Relaxed surfaces of CuNb2Te4 (P21/m)

Miller indices refer to the conventional cell with roughly a = 6.7 Å, b = 3.7 Å, c = 14.4 Å, beta = 108.0°. A slab's termination, or an adsorbate's site, needn't be the most stable one. Unless it was free, the lattice is the bulk crystal's, which may come from another functional.

A (001) slab (2 Cu, 4 Nb and 8 Te atoms), relaxed in r2SCAN+rVV10:
14
Lattice="3.7054 0 0 0 6.7194 0 0 0 25.8171" pbc="T T F"
Te 0.926 5.036 7.378
Te 2.779 1.567 7.973
Nb 2.779 5.663 9.358
Nb 0.926 3.203 9.458
Te 0.926 0.618 10.861
Te 2.779 3.792 11.433
Cu 2.779 6.199 12.275
Cu 0.926 0.52 13.542
Te 0.926 2.927 14.384
Te 2.779 6.102 14.956
Nb 2.779 3.517 16.359
Nb 0.926 1.056 16.459
Te 0.926 5.153 17.844
Te 2.779 1.684 18.44

A (10-1) slab (4 Cu, 8 Nb and 16 Te atoms), relaxed in r2SCAN+rVV10:
28
Lattice="3.7054 0 0 0 14.0066 0 0 0 30.7251" pbc="T T F"
Te 2.779 4.845 7.136
Nb 0.926 3.78 8.885
Te 2.779 1.692 9.103
Te 0.926 5.58 10.924
Te 2.779 11.977 11.141
Nb 2.779 3.518 11.317
Cu 2.779 0.605 11.426
Cu 0.926 13.302 12.49
Te 0.926 1.887 12.806
Nb 0.926 10.483 12.787
Te 2.779 8.451 12.99
Te 2.779 4.678 14.049
Te 0.926 12.281 14.855
Nb 2.779 10.241 15.174
Nb 0.926 3.088 15.551
Te 2.779 1.048 15.87
Te 0.926 8.652 16.676
Te 0.926 4.878 17.735
Nb 2.779 2.846 17.938
Te 2.779 11.442 17.919
Cu 2.779 0.027 18.235
Cu 0.926 12.724 19.299
Nb 0.926 9.811 19.408
Te 0.926 1.352 19.584
Te 2.779 7.75 19.801
Te 0.926 11.637 21.622
Nb 2.779 9.549 21.841
Te 0.926 8.484 23.59

A (20-3) slab (8 Cu, 16 Nb and 32 Te atoms), relaxed in r2SCAN+rVV10:
56
Lattice="3.7054 0 0 0 29.4591 0 0 0 30.8803" pbc="T T F"
Te 2.779 5.776 7.119
Te 2.779 2.255 8.308
Nb 0.926 4.336 8.574
Te 2.779 27.625 9.432
Cu 2.779 0.665 10.32
Te 2.779 19.707 10.278
Te 2.779 23.759 10.424
Nb 0.926 25.791 10.692
Nb 2.779 3.521 10.885
Te 0.926 5.616 10.973
Cu 0.926 28.605 11.046
Te 2.779 16.078 11.315
Nb 0.926 18.162 11.628
Te 0.926 1.593 11.96
Te 2.779 11.941 12.437
Nb 2.779 25.023 12.95
Te 0.926 27.079 13.116
Cu 2.779 14.449 13.309
Te 2.779 8.084 13.438
Nb 0.926 10.111 13.7
Te 2.779 4.039 13.812
Nb 2.779 17.308 13.911
Te 0.926 19.398 14.041
Cu 0.926 12.921 14.05
Te 0.926 23.149 14.057
Te 2.779 0.081 14.757
Nb 0.926 2.14 14.906
Te 0.926 15.36 14.963
Te 2.779 25.564 15.917
Nb 2.779 9.325 15.975
Te 0.926 11.384 16.124
Te 2.779 17.775 16.823
Te 2.779 21.526 16.839
Cu 2.779 28.003 16.83
Nb 0.926 23.616 16.969
Te 0.926 7.426 17.068
Nb 2.779 1.354 17.18
Te 0.926 3.38 17.442
Cu 0.926 26.475 17.571
Te 2.779 13.845 17.765
Nb 0.926 15.901 17.93
Te 0.926 28.983 18.444
Te 2.779 9.872 18.92
Nb 2.779 22.762 19.252
Te 0.926 24.845 19.566
Cu 2.779 12.318 19.834
Te 2.779 5.849 19.908
Nb 0.926 7.943 19.996
Nb 2.779 15.133 20.188
Te 0.926 17.165 20.456
Cu 0.926 10.8 20.561
Te 0.926 21.217 20.602
Te 0.926 13.299 21.448
Nb 2.779 7.129 22.306
Te 0.926 9.21 22.572
Te 0.926 5.688 23.761

A (10-2) slab (4 Cu, 8 Nb and 16 Te atoms), relaxed in r2SCAN+rVV10:
28
Lattice="3.7054 0 0 0 16.1341 0 0 0 24.5313" pbc="T T F"
Te 2.779 6.594 7.146
Te 2.779 2.826 7.44
Te 2.779 14.677 7.715
Te 2.779 10.688 7.918
Nb 0.926 4.806 8.156
Nb 0.926 12.629 8.584
Cu 2.779 0.829 9.071
Cu 0.926 15.321 9.49
Nb 2.779 3.513 10.23
Nb 2.779 11.417 10.647
Te 0.926 5.539 10.764
Te 0.926 1.396 10.872
Te 0.926 13.402 11.214
Te 0.926 9.347 11.348
Te 2.779 3.401 13.183
Te 2.779 15.48 13.318
Te 2.779 11.351 13.659
Te 2.779 7.208 13.767
Nb 0.926 1.331 13.884
Nb 0.926 9.235 14.302
Cu 2.779 13.56 15.041
Cu 0.926 11.919 15.46
Nb 2.779 0.119 15.947
Nb 2.779 7.941 16.376
Te 0.926 2.059 16.614
Te 0.926 14.205 16.816
Te 0.926 9.922 17.091
Te 0.926 6.154 17.385

A (10-3) slab (6 Cu, 12 Nb and 24 Te atoms), relaxed in r2SCAN+rVV10:
42
Lattice="3.7054 0 0 0 20.365 0 0 0 29.7162" pbc="T T F"
Te 2.779 5.83 7.335
Te 2.779 9.68 8.312
Nb 0.926 7.475 8.553
Te 2.779 13.83 9.24
Te 2.779 17.529 9.989
Te 0.926 3.485 10.15
Nb 2.779 5.698 10.164
Cu 0.926 9.77 10.202
Cu 2.779 11.468 10.263
Nb 0.926 15.534 10.476
Te 0.926 7.435 11.295
Te 2.779 0.664 11.926
Te 0.926 11.499 12.149
Nb 2.779 13.719 12.11
Nb 0.926 2.47 12.942
Te 2.779 4.722 12.937
Te 0.926 15.516 13.183
Te 2.779 8.83 13.979
Nb 2.779 0.729 14.695
Cu 0.926 4.856 14.743
Te 0.926 18.918 14.81
Te 2.779 12.777 14.906
Cu 2.779 6.474 14.973
Nb 0.926 10.601 15.022
Te 0.926 2.5 15.737
Te 2.779 16.179 16.533
Te 0.926 6.609 16.779
Nb 2.779 8.86 16.774
Nb 0.926 17.977 17.606
Te 2.779 20.196 17.568
Te 0.926 10.667 17.79
Te 2.779 3.896 18.421
Nb 2.779 16.161 19.241
Cu 2.779 1.56 19.514
Cu 0.926 20.228 19.453
Nb 0.926 5.632 19.552
Te 2.779 7.846 19.566
Te 0.926 14.166 19.727
Te 0.926 17.865 20.477
Nb 2.779 3.855 21.163
Te 0.926 1.651 21.404
Te 0.926 5.501 22.381

A (20-5) slab (8 Cu, 16 Nb and 32 Te atoms), relaxed in r2SCAN+rVV10:
56
Lattice="3.7054 0 0 0 36.1238 0 0 0 26.9756" pbc="T T F"
Te 2.779 7.149 6.398
Te 2.779 11.053 7.17
Nb 0.926 8.861 7.52
Te 2.779 15.258 7.933
Te 2.779 18.982 8.557
Cu 2.779 12.934 9.04
Cu 0.926 11.237 9.052
Nb 0.926 17.005 9.109
Nb 2.779 7.174 9.229
Te 0.926 4.991 9.397
Te 0.926 8.959 10.258
Te 2.779 22.663 10.318
Nb 2.779 15.25 10.807
Te 0.926 13.04 10.925
Te 2.779 26.58 11.097
Te 2.779 2.323 11.221
Nb 0.926 24.38 11.438
Te 0.926 17.083 11.817
Te 2.779 30.779 11.873
Te 2.779 6.368 12.122
Nb 0.926 4.157 12.246
Te 2.779 34.432 12.232
Te 2.779 10.458 12.797
Cu 0.926 26.768 12.975
Cu 2.779 28.457 12.979
Nb 0.926 32.539 13.029
Nb 2.779 22.706 13.142
Te 0.926 20.533 13.333
Te 2.779 14.416 13.643
Nb 0.926 12.243 13.833
Nb 2.779 2.41 13.947
Cu 0.926 6.492 13.997
Cu 2.779 8.181 14.001
Te 0.926 24.491 14.178
Te 0.926 0.517 14.743
Nb 2.779 30.792 14.73
Te 0.926 28.581 14.854
Te 0.926 4.17 15.103
Te 2.779 17.866 15.159
Nb 2.779 10.569 15.537
Te 0.926 32.626 15.755
Te 0.926 8.369 15.879
Te 2.779 21.909 16.05
Nb 0.926 19.699 16.168
Te 0.926 12.286 16.658
Te 2.779 25.99 16.718
Te 2.779 29.958 17.579
Nb 0.926 27.775 17.746
Nb 2.779 17.944 17.867
Cu 0.926 22.015 17.935
Cu 2.779 23.712 17.924
Te 0.926 15.967 18.418
Te 0.926 19.691 19.042
Nb 2.779 26.088 19.456
Te 0.926 23.896 19.806
Te 0.926 27.8 20.577

A (20-5) slab (12 Cu, 24 Nb and 48 Te atoms), relaxed in r2SCAN+rVV10:
84
Lattice="3.7054 0 0 0 36.1238 0 0 0 32.1598" pbc="T T F"
Te 2.779 6.56 7.286
Te 2.779 10.506 7.767
Te 2.779 14.76 8.177
Nb 0.926 8.347 8.283
Te 2.779 18.534 8.511
Nb 0.926 16.602 9.203
Cu 2.779 12.532 9.472
Cu 0.926 10.835 9.629
Te 2.779 22.472 9.898
Nb 2.779 6.785 10.109
Te 0.926 4.589 10.386
Te 2.779 26.434 10.355
Te 2.779 30.678 10.751
Nb 0.926 24.272 10.881
Te 0.926 8.652 11.007
Nb 2.779 14.994 11.041
Te 2.779 34.442 11.014
Te 0.926 12.794 11.34
Nb 0.926 32.528 11.757
Te 0.926 16.905 11.894
Cu 2.779 28.464 12.064
Cu 0.926 26.778 12.211
Te 2.779 2.018 12.523
Nb 2.779 22.739 12.711
Te 2.779 6.171 12.987
Te 0.926 20.555 13.016
Nb 0.926 3.943 13.292
Te 2.779 10.367 13.482
Te 0.926 24.611 13.605
Nb 2.779 30.937 13.611
Te 2.779 14.408 13.928
Te 0.926 28.74 13.929
Nb 0.926 12.257 14.287
Te 0.926 32.858 14.445
Cu 0.926 6.533 14.762
Cu 2.779 8.166 14.782
Te 2.779 18.002 15.147
Nb 2.779 2.447 15.259
Te 2.779 22.148 15.602
Te 0.926 0.304 15.655
Nb 0.926 19.92 15.909
Te 0.926 4.337 16.061
Te 2.779 26.337 16.099
Nb 2.779 10.755 16.251
Te 2.779 30.37 16.505
Te 0.926 8.526 16.558
Nb 0.926 28.227 16.901
Te 0.926 12.672 17.013
Cu 0.926 22.508 17.378
Cu 2.779 24.141 17.398
Te 2.779 33.94 17.715
Nb 2.779 18.417 17.873
Te 2.779 1.934 18.23
Te 0.926 16.266 18.232
Nb 0.926 35.861 18.549
Te 2.779 6.063 18.555
Te 0.926 20.308 18.677
Nb 2.779 26.731 18.868
Te 2.779 10.12 19.144
Te 0.926 24.504 19.173
Nb 0.926 7.936 19.448
Te 0.926 28.656 19.637
Cu 2.779 3.896 19.949
Cu 0.926 2.21 20.096
Te 2.779 13.769 20.266
Nb 2.779 34.27 20.402
Te 2.779 17.88 20.82
Nb 0.926 15.68 21.119
Te 0.926 32.356 21.145
Te 2.779 22.022 21.153
Nb 2.779 6.402 21.278
Te 0.926 36.12 21.409
Te 0.926 4.24 21.805
Te 2.779 26.085 21.774
Nb 0.926 23.889 22.051
Te 0.926 8.202 22.262
Cu 2.779 19.839 22.531
Cu 0.926 18.142 22.688
Nb 2.779 14.072 22.956
Te 0.926 12.14 23.649
Nb 2.779 22.327 23.876
Te 0.926 15.914 23.982
Te 0.926 20.168 24.393
Te 0.926 24.114 24.874
